Relaxed structures: Ia-3 Sc2O3(100) on Pca21 HfO2(100)

1 cell of Sc2O3(100) on 4 of HfO2(100), with [010] along [010]; the film is strained by +2.4% and +1.9% in the plane and −1.9% along its normal. The learned potential PET-MAD placed the film on the substrate, for up to three pairs of terminations. DFT then relaxed up to 6 Å on each side of the interface, with the rest of the substrate held and the rest of the film rigid, and the same atoms of each slab alone.

The strained slab of Ia-3 Sc2O3(100) alone (96 O and 64 Sc atoms), relaxed in r2SCAN+rVV10:
160
Lattice="10.0294 0 0 0 10.0742 0 0 0 34.56" pbc="T T F"
O 4.986 3.544 6.736
Sc 3.803 2.56 7.89
Sc 3.861 7.487 7.918
Sc 6.149 4.39 8.088
Sc 1.159 9.728 8.258
O 2.978 0.721 8.382
O 4.518 5.888 8.648
O 7.627 3.168 8.734
O 9.744 8.485 8.669
O 5.137 8.558 8.767
O 2.411 3.508 8.854
O 0.189 5.507 8.863
O 2.387 8.217 8.972
O 7.21 5.828 9.154
O 0.189 0.899 9.33
O 5.014 3.27 9.385
Sc 8.772 4.645 9.811
Sc 0.747 6.996 9.876
Sc 1.51 2.229 10.131
Sc 3.601 4.653 10.132
Sc 5.981 7.061 10.058
Sc 8.896 9.581 10.135
Sc 3.819 9.697 10.057
Sc 6.625 2.3 10.213
O 5.061 0.983 10.912
O 7.451 8.253 10.94
O 10.027 3.242 10.976
O 2.382 6.095 10.956
O 2.37 0.566 11.261
O 7.766 0.922 11.288
O 5.093 5.618 11.332
O 7.338 3.696 11.396
O 9.67 5.983 11.429
O 4.72 8.367 11.435
O 0.13 8.704 11.352
O 2.679 3.338 11.532
Sc 1.143 4.709 12.119
Sc 6.244 9.661 12.092
Sc 3.707 6.818 12.449
Sc 3.719 1.772 12.468
Sc 8.758 2.517 12.461
Sc 8.752 7.496 12.467
Sc 6.221 4.67 12.826
Sc 1.228 9.679 12.804
O 9.72 0.957 13.479
O 4.704 3.33 13.476
O 7.744 5.987 13.478
O 2.727 8.358 13.479
O 5.121 0.592 13.599
O 0.115 3.682 13.601
O 2.303 5.634 13.601
O 7.327 8.725 13.598
O 2.409 1.022 13.979
O 7.421 3.255 13.98
O 5.027 6.061 13.978
O 0.01 8.294 13.979
Sc 0.858 2.136 14.869
Sc 5.871 2.138 14.867
Sc 3.717 4.661 14.869
Sc 8.733 4.658 14.868
Sc 1.562 7.178 14.869
Sc 6.577 7.177 14.869
Sc 3.716 9.694 14.866
Sc 8.732 9.693 14.871
O 7.423 1.022 15.76
O 2.406 3.256 15.757
O 0.013 6.06 15.758
O 5.026 8.295 15.758
O 0.107 0.59 16.137
O 5.128 3.682 16.136
O 7.318 5.633 16.136
O 2.315 8.725 16.139
O 4.702 0.957 16.258
O 9.719 3.327 16.26
O 2.729 5.988 16.259
O 7.744 8.359 16.258
Sc 1.21 4.659 16.931
Sc 6.223 9.695 16.932
Sc 8.732 1.778 17.282
Sc 3.714 2.502 17.281
Sc 8.731 6.815 17.281
Sc 3.716 7.539 17.282
Sc 6.224 4.657 17.632
Sc 1.21 9.695 17.633
O 2.729 0.95 18.305
O 7.741 3.321 18.306
O 4.705 5.994 18.306
O 9.719 8.367 18.304
O 7.317 0.597 18.428
O 2.312 3.688 18.425
O 0.106 5.629 18.426
O 5.13 8.719 18.429
O 0.013 1.024 18.805
O 5.025 3.257 18.806
O 7.424 6.059 18.806
O 2.406 8.293 18.807
Sc 1.562 2.14 19.696
Sc 6.576 2.141 19.696
Sc 3.717 4.656 19.698
Sc 8.731 4.657 19.694
Sc 0.857 7.175 19.695
Sc 5.872 7.173 19.696
Sc 3.719 9.695 19.695
Sc 8.732 9.698 19.696
O 5.028 1.023 20.586
O 0.012 3.258 20.585
O 2.409 6.06 20.587
O 7.42 8.293 20.584
O 2.303 0.596 20.963
O 7.329 3.688 20.966
O 5.121 5.627 20.964
O 0.114 8.719 20.963
O 7.744 0.951 21.087
O 2.729 3.322 21.085
O 9.717 5.994 21.085
O 4.704 8.364 21.087
Sc 6.228 9.685 21.736
Sc 1.188 4.673 21.76
Sc 3.688 1.759 22.097
Sc 8.733 2.508 22.096
Sc 3.691 6.862 22.09
Sc 8.739 7.533 22.113
Sc 1.279 9.638 22.44
Sc 6.205 4.696 22.468
O 9.775 0.937 23.036
O 7.722 5.985 23.134
O 2.773 8.37 23.129
O 5.106 0.586 23.164
O 2.285 5.655 23.211
O 7.359 8.734 23.23
O 4.684 3.359 23.277
O 0.044 3.704 23.309
O 2.425 1.04 23.584
O 4.993 6.104 23.619
O 0.043 8.255 23.609
O 7.382 3.299 23.651
Sc 5.819 1.983 24.346
Sc 0.916 2.047 24.431
Sc 3.553 4.777 24.416
Sc 8.857 9.695 24.43
Sc 8.615 4.649 24.515
Sc 6.461 7.293 24.497
Sc 1.688 7.364 24.694
Sc 3.68 9.707 24.748
O 7.433 1.008 25.166
O 2.236 3.374 25.235
O 5.23 8.517 25.413
O 0.043 6.14 25.61
O 0.01 0.775 25.72
O 2.237 8.852 25.703
O 4.827 1.101 25.824
O 7.307 5.795 25.798
O 2.716 5.866 25.895
O 7.923 8.467 25.913
O 9.468 3.566 26.198
Sc 1.262 4.628 26.299
Sc 6.294 9.961 26.474
Sc 8.584 6.873 26.645
Sc 8.627 1.724 26.658
O 7.463 0.733 27.821
